Relaxed point defects in CuHg2GaS4 (I-4)

Each is one defect in a periodic cell, named by the atoms that it adds and removes. Nearby atoms may have rearranged, and its site needn't be the most stable one. Unless it was free, the lattice is the bulk crystal's, which may come from another functional.

Cu in place of one S atom (Cu7Ga6Hg12S23, charge -3), loosely relaxed in r2SCAN:
48
Lattice="2.8307 -8.4921 -5.4861 2.8307 8.4921 -5.4861 8.4921 -2.8307 5.4861" pbc="T T T"
Hg 5.535 -2.875 -8.287
Ga 8.495 0.03 -8.137
Hg 5.728 2.849 -8.141
S 7.352 -4.207 -7.001
S 3.994 -1.356 -6.898
S 4.092 4.446 -6.938
S 9.737 -1.375 -6.815
S 7.343 1.405 -6.756
Hg 5.844 -5.612 -5.512
Cu 8.589 -2.931 -5.546
Cu 2.835 8.488 -5.482
Cu 2.922 -2.756 -5.4
Hg 11.334 0.07 -5.405
Hg 5.691 5.69 -5.353
Hg 5.617 -0.102 -5.269
S 4.242 1.932 -4.786
S 10.11 -4.011 -4.261
S 7.135 -1.786 -4.24
S 4.334 -4.015 -4.067
S 12.806 -1.594 -4.095
S 10.11 1.858 -4.13
S 7.099 3.993 -4.083
S 4.268 7.363 -4.067
S 7.097 -7.296 -3.962
Ga 5.484 2.627 -2.938
Hg 8.792 -5.554 -2.751
Ga 5.867 -2.907 -2.751
Ga 11.297 -2.754 -2.791
Hg 7.976 0.709 -2.815
Hg 3.152 0.376 -2.711
Hg 8.509 5.406 -2.47
Cu 5.57 0.577 -1.817
S 10.006 -1.263 -1.676
S 7.025 -4.288 -1.36
S 10.268 -7.073 -1.285
S 4.845 -1.535 -1.218
S 1.23 1.484 -1.233
S 10.179 4.111 -1.189
Cu 11.085 0.213 -0.34
Hg 8.705 -2.695 -0.097
Hg 7.252 1.783 -0.063
Cu 5.73 -5.605 0.016
Cu 5.634 -0.304 0.551
S 9.826 1.202 1.296
S 10.131 -4.239 1.433
S 7.236 -1.392 1.625
Ga 8.625 -5.384 2.722
Ga 8.62 0.009 2.807

Cu in place of one S atom (Cu7Ga6Hg12S23, charge -2, atomic moments summing to 0.7 μB), relaxed in r2SCAN:
48
Lattice="2.8307 -8.4921 -5.4861 2.8307 8.4921 -5.4861 8.4921 -2.8307 5.4861" pbc="T T T"
S 7.077 -1.117 -9.525
Hg 5.572 -2.896 -8.24
Ga 8.506 0.028 -8.131
S 7.398 -4.236 -6.964
S 3.971 -1.365 -6.894
S 4.11 4.378 -6.906
S 9.721 -1.401 -6.817
S 7.342 1.434 -6.769
Hg 5.833 -5.612 -5.506
Cu 8.552 -2.909 -5.506
Cu 2.887 -2.778 -5.431
Hg 5.623 -0.076 -5.416
Hg 5.624 5.718 -5.323
S 4.148 1.818 -4.534
S 10.079 -4.011 -4.243
S 7.138 -1.695 -4.222
S 10.087 1.822 -4.158
S 7.121 4.055 -4.151
S 4.338 -3.981 -4.097
S 12.803 -1.608 -4.11
S 7.096 -7.274 -3.95
Hg 8.019 0.74 -2.872
Ga 5.643 2.694 -2.936
Ga 5.829 -2.822 -2.774
Ga 11.286 -2.756 -2.794
Hg 3.066 0.227 -2.773
Hg 2.912 -5.64 -2.735
Hg 8.759 -5.547 -2.743
Hg 8.544 5.425 -2.454
Cu 5.704 0.646 -1.776
S 10.028 -1.252 -1.644
S 6.978 -4.212 -1.377
S 10.257 -7.102 -1.302
S 4.737 -1.369 -1.301
S 1.284 1.415 -1.26
S 10.158 4.067 -1.166
Cu 11.15 0.161 -0.267
Hg 8.684 -2.685 -0.108
Hg 8.51 -8.459 0.043
Cu 5.749 -5.582 -0.018
Hg 7.379 1.773 -0.018
Cu 11.323 5.642 -0.009
Cu 5.647 -0.249 0.535
S 9.861 1.19 1.336
S 10.053 -4.32 1.41
S 7.214 -1.393 1.613
Ga 8.585 -5.462 2.758
Ga 8.63 -0.023 2.809

Cu in place of one Ga atom (Cu7Ga5Hg12S24, charge -2), relaxed in r2SCAN:
48
Lattice="2.8307 -8.4921 -5.4861 2.8307 8.4921 -5.4861 8.4921 -2.8307 5.4861" pbc="T T T"
Cu 5.659 -0.011 -10.961
Ga 8.492 -0.005 -8.23
Hg 5.66 2.824 -8.188
Hg 5.752 -2.865 -8.1
S 3.995 -1.417 -6.861
S 9.681 -1.426 -6.867
S 7.383 -4.259 -6.844
S 7.324 1.389 -6.838
S 3.998 4.262 -6.836
Hg 5.71 -5.588 -5.593
Cu 2.827 -2.834 -5.48
Cu 8.481 -2.819 -5.492
Hg 11.287 0.003 -5.495
Hg 5.576 0.044 -5.397
Hg 5.745 5.623 -5.43
S 9.934 -4 -4.151
S 7.059 -7.324 -4.13
S 4.235 -4.013 -4.104
S 12.732 -1.652 -4.12
S 7.07 -1.649 -4.13
S 9.897 1.643 -4.107
S 4.253 1.715 -4.129
S 7.067 3.951 -4.141
S 4.256 7.311 -4.124
Hg 2.869 0.077 -2.869
Hg 8.5 -5.655 -2.81
Ga 5.655 -2.81 -2.752
Cu 5.67 2.83 -2.767
Ga 11.32 -2.842 -2.749
Ga 11.309 2.824 -2.73
Hg 8.373 0.045 -2.62
S 10.143 -7.082 -1.367
S 6.847 -4.24 -1.39
S 4.483 -1.399 -1.385
S 10.15 -1.412 -1.391
S 10.147 4.236 -1.351
S 1.172 1.414 -1.341
S 6.772 1.439 -1.343
Hg 8.468 2.727 -0.075
Cu 5.668 -5.651 -0.007
Hg 8.5 -2.821 -0.02
Cu 5.675 -0.01 0.011
Cu 11.311 -0.008 0.004
S 9.886 -4.497 1.369
S 7.098 -1.18 1.385
S 9.931 1.188 1.402
Hg 5.627 -2.924 2.614
Ga 8.519 0.001 2.753

Cu in place of one Ga atom (Cu7Ga5Hg12S24, charge -1, atomic moments summing to 0.9 μB), relaxed in r2SCAN:
48
Lattice="2.8307 -8.4921 -5.4861 2.8307 8.4921 -5.4861 8.4921 -2.8307 5.4861" pbc="T T T"
Cu 5.662 -0.013 -10.957
Ga 8.487 -0.012 -8.223
Hg 5.663 2.83 -8.192
Hg 5.75 -2.867 -8.12
S 4.003 -1.424 -6.858
S 9.681 -1.432 -6.864
S 7.391 -4.263 -6.824
S 7.323 1.394 -6.837
S 3.998 4.259 -6.835
Hg 5.705 -5.6 -5.577
Cu 2.826 -2.831 -5.476
Cu 8.485 -2.825 -5.472
Hg 11.295 -0.003 -5.499
Hg 5.585 0.043 -5.427
S 7.053 -7.331 -4.122
S 4.239 -4.018 -4.116
S 9.938 -4.004 -4.134
S 7.068 -1.647 -4.134
S 12.74 -1.647 -4.118
S 9.895 1.646 -4.11
S 4.25 1.699 -4.125
S 7.068 3.964 -4.144
S 4.255 7.3 -4.126
Hg 2.854 0.069 -2.855
Hg 8.499 -5.665 -2.802
Ga 5.654 -2.818 -2.754
Cu 5.668 2.841 -2.76
Ga 11.331 -2.835 -2.747
Hg 8.387 0.05 -2.651
Ga 11.31 2.829 -2.731
S 10.143 -7.08 -1.366
S 6.848 -4.242 -1.392
S 4.483 -1.396 -1.392
S 10.142 -1.411 -1.387
S 10.144 4.243 -1.354
S 1.172 1.412 -1.345
S 6.76 1.442 -1.339
Hg 8.468 2.746 -0.074
Cu 5.669 -5.646 -0.003
Hg 2.908 -2.857 0.03
Hg 8.494 -2.829 -0.02
Cu 5.675 -0.003 0.014
Cu 11.314 -0.015 0.014
S 9.887 -4.495 1.366
S 7.095 -1.174 1.374
S 9.93 1.188 1.395
Hg 5.63 -2.914 2.624
Ga 8.513 0.002 2.755

Hg in place of one S atom (Cu6Ga6Hg13S23, charge -2), loosely relaxed in r2SCAN:
48
Lattice="2.8307 -8.4921 -5.4861 2.8307 8.4921 -5.4861 8.4921 -2.8307 5.4861" pbc="T T T"
Cu 5.626 -0.016 -10.887
Hg 5.62 -2.736 -8.06
Ga 8.377 -0.026 -8.067
S 7.364 -4.199 -6.92
S 4.003 4.362 -6.907
S 3.915 -1.356 -6.816
S 9.642 -1.433 -6.774
S 7.232 1.429 -6.747
Hg 5.757 -5.599 -5.568
Cu 2.822 -2.852 -5.461
Cu 8.533 -2.92 -5.399
Hg 5.612 -0.119 -5.376
Hg 11.269 0.002 -5.417
S 4.156 1.699 -4.356
S 10.089 -4.059 -4.188
S 10.037 1.821 -4.239
S 7.023 4.106 -4.203
S 4.272 -3.994 -4.108
S 7.135 -1.661 -4.097
S 12.74 -1.624 -4.084
S 4.207 7.319 -4.043
S 6.937 -7.34 -3.908
Hg 7.734 0.839 -2.895
Ga 5.696 2.65 -2.897
Hg 8.634 -5.58 -2.809
Ga 5.698 -2.786 -2.757
Hg 2.837 0.175 -2.787
Hg 2.834 -5.631 -2.74
Ga 11.245 -2.776 -2.743
Hg 8.447 5.545 -2.635
S 10.028 -1.261 -1.615
S 6.854 -4.208 -1.399
S 4.523 -1.31 -1.391
S 10.15 -7.113 -1.321
S 10.203 4.263 -1.343
S 1.192 1.385 -1.221
Hg 9.031 1.857 -0.597
Hg 6.307 1.872 -0.37
Hg 8.592 -2.711 -0.209
Cu 11.192 0.061 -0.178
Cu 5.648 -5.581 -0.013
Hg 2.802 -2.712 -0.038
Cu 5.352 -0.415 0.505
S 9.98 -4.348 1.308
S 7.155 -1.285 1.478
S 10.12 1.033 1.677
Ga 8.544 -5.498 2.65
Ga 8.527 -0.03 2.846

Hg in place of one S atom (Cu6Ga6Hg13S23, charge +1, atomic moments summing to 0.6 μB), relaxed in r2SCAN:
48
Lattice="2.8307 -8.4921 -5.4861 2.8307 8.4921 -5.4861 8.4921 -2.8307 5.4861" pbc="T T T"
Ga 8.476 0.022 -8.217
Hg 5.702 -2.776 -8.134
S 7.316 1.444 -6.857
S 3.99 4.272 -6.871
S 7.366 -4.247 -6.832
S 3.998 -1.401 -6.823
S 9.651 -1.393 -6.846
Hg 5.646 -5.627 -5.55
Cu 2.842 -2.831 -5.467
Cu 8.486 -2.808 -5.466
Cu 14.115 -2.833 -5.462
Hg 5.655 0.055 -5.53
S 9.951 -3.975 -4.15
S 4.147 1.654 -4.242
S 9.91 1.716 -4.172
S 7.031 4.033 -4.181
S 7.058 -7.274 -4.092
S 4.275 -3.982 -4.123
S 7.059 -1.617 -4.136
S 12.727 -1.623 -4.116
S 4.232 7.343 -4.108
Hg 8.8 -0.183 -3.018
Ga 5.523 2.868 -2.904
Hg 2.834 -5.627 -2.775
Hg 8.558 -5.615 -2.785
Hg 2.789 0.063 -2.763
Ga 5.679 -2.82 -2.732
Ga 11.35 -2.833 -2.745
Hg 8.436 5.624 -2.727
S 10.167 -7.051 -1.361
S 6.847 -4.24 -1.383
S 4.489 -1.375 -1.389
S 10.144 4.273 -1.372
S 10.158 -1.448 -1.337
Hg 6.774 1.238 -1.305
S 1.162 1.406 -1.313
Hg 8.521 -8.487 -0.081
Cu 11.269 0.055 -0.057
Cu 5.638 -5.613 -0.025
Hg 8.5 -2.898 -0.016
Hg 2.768 -2.78 -0.021
Hg 8.624 2.75 0.078
Cu 5.413 -0.358 0.364
S 9.926 -4.489 1.374
S 7.151 -1.225 1.407
S 10.02 1.139 1.495
Ga 8.489 -5.626 2.745
Ga 8.521 0.011 2.788

Hg in place of one S atom (Cu6Ga6Hg13S23, charge -1, atomic moments summing to 0.7 μB), relaxed in r2SCAN:
48
Lattice="2.8307 -8.4921 -5.4861 2.8307 8.4921 -5.4861 8.4921 -2.8307 5.4861" pbc="T T T"
Cu 5.632 -0.016 -10.888
Hg 5.681 -2.846 -8.065
Ga 8.37 -0.031 -8.076
S 7.44 -4.343 -6.878
S 3.946 -1.391 -6.858
S 4.012 4.356 -6.91
S 9.625 -1.434 -6.772
S 7.236 1.418 -6.744
Hg 5.703 -5.643 -5.501
Cu 2.828 -2.84 -5.478
Cu 8.524 -2.92 -5.399
Hg 5.599 -0.135 -5.417
Hg 11.255 0.001 -5.41
S 4.167 1.703 -4.338
S 10.08 -4.028 -4.159
S 9.973 1.757 -4.163
S 7.045 4.12 -4.237
S 4.269 -3.987 -4.115
S 7.137 -1.653 -4.096
S 12.745 -1.615 -4.084
S 4.192 7.292 -4.034
S 6.947 -7.338 -3.904
Ga 5.735 2.686 -2.968
Hg 7.66 0.833 -2.867
Hg 8.641 -5.55 -2.762
Ga 5.704 -2.79 -2.761
Hg 2.834 0.149 -2.803
Hg 2.855 -5.643 -2.736
Ga 11.259 -2.75 -2.73
Hg 8.405 5.603 -2.663
S 10.022 -1.23 -1.591
S 6.846 -4.217 -1.388
S 4.523 -1.309 -1.405
S 10.226 4.299 -1.403
S 10.134 -7.119 -1.31
S 1.183 1.377 -1.256
Hg 9.092 2.158 -0.504
Hg 6.4 1.867 -0.258
Hg 8.581 -2.715 -0.232
Cu 11.201 0.08 -0.177
Hg 2.793 -2.688 -0.066
Cu 5.668 -5.611 -0.007
Cu 5.334 -0.401 0.486
S 9.968 -4.359 1.279
S 7.136 -1.298 1.451
S 10.05 1.027 1.62
Ga 8.564 -5.535 2.616
Ga 8.471 -0.053 2.842

Hg in place of one Ga atom (Cu6Ga5Hg13S24, charge -1), loosely relaxed in r2SCAN:
48
Lattice="2.8307 -8.4921 -5.4861 2.8307 8.4921 -5.4861 8.4921 -2.8307 5.4861" pbc="T T T"
Cu 5.658 -0.004 -10.955
Hg 5.693 -2.833 -8.167
Ga 8.493 -0.011 -8.222
Hg 5.647 2.836 -8.192
S 3.963 -1.434 -6.871
S 7.326 1.397 -6.85
S 9.681 -1.413 -6.845
S 3.971 4.261 -6.844
S 7.224 -4.109 -6.661
Hg 5.643 -5.645 -5.489
Hg 5.623 -0.02 -5.51
Cu 8.515 -2.749 -5.416
S 4.084 1.546 -4.306
S 7.226 4.112 -4.313
S 7.067 -7.341 -4.117
S 4.217 -3.992 -4.082
S 9.94 -3.988 -4.149
S 12.741 -1.654 -4.112
S 7.059 -1.605 -4.107
S 9.901 1.646 -4.14
S 4.245 7.315 -4.115
Hg 8.539 -5.677 -2.825
Hg 2.816 -0.005 -2.807
Hg 5.654 2.825 -2.767
Hg 8.475 5.623 -2.769
Ga 5.658 -2.803 -2.749
Ga 11.323 -2.833 -2.745
Hg 8.436 0.059 -2.711
Ga 11.294 2.825 -2.747
S 10.159 -7.088 -1.367
S 6.891 -4.234 -1.444
S 4.497 -1.383 -1.379
S 10.105 -1.431 -1.426
S 1.186 1.4 -1.331
S 10.158 4.244 -1.349
S 6.929 1.297 -1.159
Cu 5.746 -5.668 -0.099
Cu 11.224 0.006 -0.08
Hg 8.5 -8.494 -0.012
Cu 11.311 -5.669 0.012
Hg 2.835 -2.808 -0.021
Hg 8.488 -2.828 -0.022
Hg 8.538 2.807 0.003
Cu 5.667 -0.09 0.096
S 9.865 -4.512 1.353
S 7.132 -1.213 1.426
S 9.949 1.169 1.411
Ga 8.536 -0.005 2.769

Ga in place of one S atom (Cu6Ga7Hg12S23, charge +1), loosely relaxed in r2SCAN:
48
Lattice="2.8307 -8.4921 -5.4861 2.8307 8.4921 -5.4861 8.4921 -2.8307 5.4861" pbc="T T T"
Hg 5.709 -2.745 -8.157
S 9.664 -1.392 -6.856
S 7.351 1.449 -6.864
S 4.009 4.289 -6.865
S 7.376 -4.26 -6.847
S 3.995 -1.394 -6.83
Hg 5.634 -5.596 -5.562
Cu 2.843 -2.817 -5.468
Cu 8.483 -2.823 -5.46
Cu 14.097 -2.85 -5.458
Hg 5.682 0.038 -5.542
Hg 5.632 5.683 -5.452
S 4.11 1.634 -4.319
S 10.002 -4.005 -4.217
S 7.101 -7.243 -4.119
S 4.277 -3.962 -4.113
S 7.098 -1.602 -4.118
S 12.741 -1.609 -4.112
S 9.909 1.725 -4.14
S 7.029 3.988 -4.14
S 4.262 7.357 -4.118
Hg 8.693 -0.044 -2.869
Ga 5.485 2.753 -2.907
Hg 2.844 -5.627 -2.754
Hg 8.604 -5.561 -2.793
Ga 11.348 -2.843 -2.781
Hg 2.782 0.088 -2.781
Ga 5.682 -8.456 -2.748
Ga 5.696 -2.807 -2.733
Hg 8.469 5.567 -2.664
S 6.859 -4.232 -1.381
S 10.15 -1.45 -1.37
S 4.516 -1.342 -1.391
S 10.157 -7.049 -1.346
Ga 6.633 1.268 -1.338
S 1.158 1.398 -1.294
S 10.104 4.196 -1.282
Hg 8.505 -8.484 -0.06
Cu 11.233 0.084 -0.087
Hg 8.446 2.442 -0.089
Cu 5.662 -5.599 -0.007
Hg 8.509 -2.869 -0.014
Cu 5.515 -0.265 0.283
S 9.915 -4.482 1.381
S 7.15 -1.228 1.444
S 10.035 1.163 1.522
Ga 8.487 -5.598 2.775
Ga 8.543 0.026 2.806

Ga in place of one S atom (Cu6Ga7Hg12S23, charge +3), relaxed in r2SCAN:
48
Lattice="2.8307 -8.4921 -5.4861 2.8307 8.4921 -5.4861 8.4921 -2.8307 5.4861" pbc="T T T"
Hg 5.732 -2.777 -8.123
S 7.343 1.464 -6.853
S 4.035 4.259 -6.872
S 7.384 -4.272 -6.785
S 4.007 -1.407 -6.826
S 9.661 -1.366 -6.842
Hg 5.7 0.027 -5.621
Hg 5.615 -5.645 -5.492
Cu 2.864 -2.824 -5.474
Cu 8.518 -2.79 -5.475
Cu 14.096 -2.816 -5.495
Hg 5.495 5.649 -5.352
S 4.218 1.643 -4.162
S 7.077 -7.266 -4.119
S 4.273 -3.981 -4.126
S 9.925 -3.975 -4.114
S 7.096 -1.603 -4.114
S 12.731 -1.622 -4.118
S 9.903 1.698 -4.136
S 7.101 4.042 -4.149
S 4.221 7.392 -4.113
Hg 8.774 -0.092 -2.864
Ga 5.527 2.999 -2.919
Hg 2.863 -5.655 -2.794
Ga 5.719 -2.872 -2.764
Hg 2.612 0.085 -2.8
Ga 5.669 -8.446 -2.733
Hg 8.539 -5.664 -2.735
Ga 11.363 -2.801 -2.727
Ga 11.328 2.838 -2.729
Ga 6.2 0.538 -1.859
S 4.544 -1.314 -1.475
S 6.853 -4.261 -1.373
S 10.134 4.29 -1.417
S 10.168 -7.039 -1.345
S 10.169 -1.453 -1.293
S 1.134 1.462 -1.317
Cu 11.345 0.019 -0.056
Hg 8.522 -8.47 -0.037
Cu 5.662 -5.626 -0.005
Hg 8.508 -2.946 -0.018
Cu 5.438 -0.346 0.363
Hg 8.857 3.08 0.36
S 9.929 -4.526 1.367
S 7.193 -1.198 1.357
S 10.005 1.161 1.406
Hg 5.635 -2.741 2.763
Ga 8.501 0.063 2.772

Ga in place of one S atom (Cu6Ga7Hg12S23, charge -1), loosely relaxed in r2SCAN:
48
Lattice="2.8307 -8.4921 -5.4861 2.8307 8.4921 -5.4861 8.4921 -2.8307 5.4861" pbc="T T T"
Cu 5.649 -0.03 -10.933
Hg 5.638 -2.769 -8.118
Ga 8.412 0.01 -8.096
S 7.377 -4.207 -6.877
S 4.022 4.333 -6.894
S 3.94 -1.365 -6.839
S 9.652 -1.418 -6.799
S 7.244 1.425 -6.758
Hg 5.724 -5.585 -5.55
Hg 11.311 -0.004 -5.458
Cu 8.482 -2.844 -5.396
Hg 5.658 -0.144 -5.387
S 4.152 1.653 -4.345
S 10.031 -4.006 -4.177
S 10.022 1.769 -4.219
S 4.282 -3.965 -4.111
S 12.766 -1.628 -4.111
S 7.022 4.015 -4.143
S 4.24 7.326 -4.063
S 6.981 -7.297 -3.954
S 7.168 -1.602 -4.032
Ga 5.585 2.654 -2.881
Hg 2.856 -5.632 -2.752
Hg 8.619 -5.58 -2.809
Hg 2.833 0.108 -2.786
Ga 5.725 -2.786 -2.748
Ga 11.282 -2.749 -2.746
Hg 8.042 0.812 -2.672
Hg 8.456 5.564 -2.654
S 10.05 -1.262 -1.573
S 10.169 -7.095 -1.353
S 6.851 -4.229 -1.383
S 4.515 -1.345 -1.371
S 1.2 1.402 -1.269
S 10.158 4.21 -1.309
Ga 6.256 1.548 -0.775
Hg 8.601 -2.757 -0.222
Cu 11.241 0.05 -0.178
Hg 8.559 2.379 -0.155
Cu 11.31 -5.659 0.021
Cu 5.652 -5.609 -0.003
Hg 2.812 -2.782 0.015
Cu 5.403 -0.35 0.448
S 9.94 -4.386 1.328
S 7.163 -1.281 1.445
S 10.068 1.089 1.521
Ga 8.526 -5.557 2.689
Ga 8.54 -0.017 2.801

Ga in place of one S atom (Cu6Ga7Hg12S23, charge -3), loosely relaxed in r2SCAN:
48
Lattice="2.8307 -8.4921 -5.4861 2.8307 8.4921 -5.4861 8.4921 -2.8307 5.4861" pbc="T T T"
Hg 5.549 -2.792 -8.251
Hg 5.679 2.797 -8.197
Ga 8.465 -0.001 -8.115
S 7.303 -4.101 -6.955
S 3.974 4.254 -6.927
S 3.986 -1.384 -6.827
S 9.716 -1.415 -6.809
S 7.267 1.388 -6.753
Hg 5.849 -5.589 -5.56
Cu 2.852 -2.866 -5.488
Cu 8.548 -2.863 -5.492
Cu 2.936 -8.461 -5.423
Hg 11.335 0.01 -5.423
Hg 5.621 -0.048 -5.266
S 4.173 1.769 -4.309
S 7.027 -1.797 -4.208
S 10.036 1.789 -4.238
S 7.034 4.081 -4.184
S 4.245 -4.075 -4.123
S 9.962 -3.979 -4.114
S 12.757 -1.679 -4.113
S 4.288 7.309 -4.06
S 7.041 -7.368 -4.02
Hg 8.599 -5.651 -2.829
Ga 5.664 -2.861 -2.776
Hg 2.906 0.117 -2.816
Ga 5.661 2.79 -2.772
Ga 11.302 -2.82 -2.717
Hg 8.227 0.373 -2.676
Hg 8.49 5.432 -2.595
S 10.12 -1.377 -1.48
S 10.184 -7.124 -1.366
S 6.848 -4.259 -1.404
S 4.515 -1.406 -1.379
S 1.269 1.44 -1.292
S 10.355 4.245 -1.314
Ga 6.472 1.274 -1.147
Hg 8.38 2.66 -0.374
Hg 2.803 -2.798 -0.112
Hg 8.517 -2.753 -0.15
Cu 11.189 0.067 -0.12
Cu 5.631 -5.606 -0.009
Cu 5.597 -0.265 0.31
S 9.995 -4.406 1.306
S 9.912 1.148 1.41
S 7.115 -1.353 1.526
Ga 8.578 -5.575 2.657
Ga 8.556 -0.039 2.769

Ga in place of one S atom (Cu6Ga7Hg12S23, charge +2, atomic moments summing to 0.7 μB), loosely relaxed in r2SCAN:
48
Lattice="2.8307 -8.4921 -5.4861 2.8307 8.4921 -5.4861 8.4921 -2.8307 5.4861" pbc="T T T"
Hg 5.708 -2.757 -8.196
S 4.012 -1.421 -6.862
S 9.684 -1.382 -6.877
S 4.061 4.293 -6.89
S 7.316 -4.206 -6.834
S 7.324 1.425 -6.836
Hg 5.603 -5.577 -5.521
Cu 2.854 -2.823 -5.487
Cu 8.531 -2.811 -5.518
Hg 5.71 -0.059 -5.514
Hg 11.314 0.009 -5.477
Cu 8.499 2.825 -5.464
Hg 5.558 5.593 -5.304
S 9.923 -4.009 -4.157
S 4.217 1.663 -4.247
S 4.252 7.388 -4.157
S 7.049 -7.229 -4.107
S 4.252 -3.96 -4.099
S 7.158 -1.649 -4.141
S 12.755 -1.641 -4.146
S 9.905 1.647 -4.105
S 7.064 3.946 -4.094
Hg 2.693 0.12 -2.887
Hg 2.874 -5.679 -2.77
Ga 5.743 -2.817 -2.79
Ga 11.368 -2.824 -2.773
Ga 5.513 2.837 -2.764
Ga 5.659 -8.449 -2.73
Hg 8.519 -5.636 -2.688
Hg 8.54 0.106 -2.542
Ga 6.268 0.7 -1.616
S 4.598 -1.236 -1.486
S 10.154 -7.058 -1.35
S 6.814 -4.244 -1.351
S 10.217 -1.448 -1.369
S 1.169 1.456 -1.354
S 10.153 4.282 -1.432
Hg 8.558 -2.898 -0.124
Cu 11.352 0.046 -0.11
Hg 8.837 3.038 0.295
Cu 5.403 -0.345 0.438
S 9.923 -4.491 1.338
S 7.187 -1.227 1.357
S 9.979 1.139 1.368
Ga 8.51 -5.652 2.711
Hg 5.615 -2.814 2.712
Ga 8.492 0.046 2.764
Cu 8.468 -2.811 5.441

Ga in place of one S atom (Cu6Ga7Hg12S23, charge -2, atomic moments summing to 0.7 μB), loosely relaxed in r2SCAN:
48
Lattice="2.8307 -8.4921 -5.4861 2.8307 8.4921 -5.4861 8.4921 -2.8307 5.4861" pbc="T T T"
Cu 5.682 -0.008 -10.924
Hg 5.538 -2.703 -8.163
Hg 5.669 2.829 -8.207
Ga 8.446 0.022 -8.123
S 7.258 -4.095 -6.906
S 4.008 4.316 -6.893
S 9.68 -1.402 -6.815
S 3.938 -1.327 -6.795
S 7.264 1.412 -6.759
Hg 5.761 -5.58 -5.544
Cu 8.517 -2.855 -5.467
Cu 2.823 -2.834 -5.46
Hg 11.342 -0.004 -5.458
Hg 5.658 -0.069 -5.284
S 4.161 1.72 -4.293
S 10.054 1.786 -4.246
S 4.238 -4.014 -4.1
S 9.977 -3.962 -4.124
S 7.083 -1.739 -4.132
S 12.752 -1.652 -4.097
S 7.007 4.018 -4.111
S 4.262 7.333 -4.066
S 7.022 -7.301 -4.002
Hg 8.592 -5.584 -2.799
Ga 5.676 -2.821 -2.756
Hg 2.856 0.12 -2.782
Ga 11.266 -2.759 -2.711
Hg 8.199 0.562 -2.712
Ga 5.524 2.785 -2.746
Hg 8.468 5.502 -2.621
S 10.076 -1.295 -1.501
S 10.179 -7.086 -1.363
S 6.828 -4.23 -1.369
S 4.495 -1.377 -1.362
S 1.212 1.425 -1.272
S 10.207 4.211 -1.294
Ga 6.454 1.348 -1.09
Hg 8.548 -2.738 -0.167
Cu 11.241 0.065 -0.138
Hg 8.418 2.505 -0.135
Cu 5.625 -5.6 0.02
Hg 2.824 -2.8 0.001
Cu 5.504 -0.269 0.352
S 9.952 -4.382 1.342
S 7.129 -1.297 1.497
S 10.023 1.125 1.493
Ga 8.535 -5.56 2.694
Ga 8.551 -0.01 2.787

Ga in place of one Cu atom (Cu5Ga7Hg12S24, charge +2), loosely relaxed in r2SCAN:
48
Lattice="2.8307 -8.4921 -5.4861 2.8307 8.4921 -5.4861 8.4921 -2.8307 5.4861" pbc="T T T"
Hg 5.563 -2.927 -8.152
S 7.314 -4.238 -6.855
S 9.609 -1.399 -6.856
S 3.983 4.213 -6.856
S 4.024 -1.401 -6.848
S 7.301 1.429 -6.836
Cu 2.834 -2.804 -5.492
Cu 8.467 -2.824 -5.491
Hg 5.665 0.002 -5.451
Cu 8.488 2.826 -5.467
Hg 5.764 -5.6 -5.345
S 12.734 -1.621 -4.177
S 7.107 -7.341 -4.114
S 4.25 -3.971 -4.14
S 9.895 -3.988 -4.146
S 7.08 -1.653 -4.121
S 4.243 1.664 -4.114
S 9.911 1.679 -4.096
S 7.075 3.996 -4.104
S 4.233 7.288 -4.145
Ga 11.33 -2.876 -2.761
Hg 2.925 -0.085 -2.83
Hg 8.501 -0.012 -2.756
Ga 5.644 -8.432 -2.743
Hg 2.906 -5.602 -2.714
Hg 8.476 -5.622 -2.726
Ga 5.681 -2.821 -2.739
Ga 5.659 2.823 -2.722
S 10.175 -7.055 -1.372
S 10.193 -1.427 -1.404
S 6.845 1.406 -1.367
S 6.818 -4.247 -1.348
S 4.511 -1.422 -1.333
S 1.217 1.408 -1.332
S 10.114 4.239 -1.342
Hg 8.395 -8.361 -0.158
Hg 2.89 -2.939 -0.136
Hg 8.515 -2.827 -0.086
Cu 5.693 -0.006 0.002
Cu 11.321 -0.034 -0.002
Hg 8.397 2.744 0.128
S 7.093 -1.21 1.348
S 9.906 -4.473 1.351
S 9.899 1.104 1.365
Hg 5.565 -2.744 2.646
Ga 8.538 -5.659 2.733
Ga 8.442 -0.025 2.747
Ga 8.491 -2.838 5.475

Ga in place of one Hg atom (Cu6Ga7Hg11S24, charge +1), loosely relaxed in r2SCAN:
48
Lattice="2.8307 -8.4921 -5.4861 2.8307 8.4921 -5.4861 8.4921 -2.8307 5.4861" pbc="T T T"
Hg 5.699 -2.86 -8.243
Ga 8.461 -0.054 -8.177
Hg 5.608 2.852 -8.243
S 7.347 -4.296 -6.854
S 9.685 -1.42 -6.818
S 3.984 4.246 -6.835
S 4.159 -1.267 -6.732
S 7.159 1.275 -6.724
Hg 5.674 -5.69 -5.495
Cu 2.912 -2.781 -5.489
Cu 8.469 -2.81 -5.472
Ga 5.666 -0.006 -5.483
Cu 2.862 2.748 -5.483
Cu 8.43 2.808 -5.523
S 6.936 -1.533 -4.248
S 4.387 1.501 -4.247
S 9.913 1.673 -4.17
S 4.239 -4.039 -4.125
S 9.929 -3.985 -4.091
S 12.748 -1.652 -4.143
S 7.079 4.015 -4.134
S 4.236 7.313 -4.12
S 7.028 -7.324 -4.048
Ga 5.601 -2.807 -2.764
Hg 2.792 -0.045 -2.753
Hg 8.516 0.051 -2.759
Ga 5.711 2.804 -2.766
Hg 8.505 -5.663 -2.741
Ga 11.343 -2.778 -2.726
S 10.223 -7.03 -1.374
S 6.78 -4.244 -1.411
S 4.483 -1.389 -1.353
S 10.103 -1.421 -1.367
S 1.196 1.409 -1.381
S 10.159 4.243 -1.366
S 6.832 1.398 -1.343
Hg 8.537 -8.449 -0.047
Hg 8.419 -2.855 0.002
Hg 2.821 -2.828 -0.018
Cu 0.011 0.003 -0.014
Cu 5.629 0.024 0.049
Hg 8.503 2.835 -0.01
S 9.895 -4.498 1.323
S 7.078 -1.155 1.37
S 9.958 1.161 1.36
Ga 8.49 -5.661 2.731
Hg 5.674 -2.829 2.741
Ga 8.518 0.009 2.734
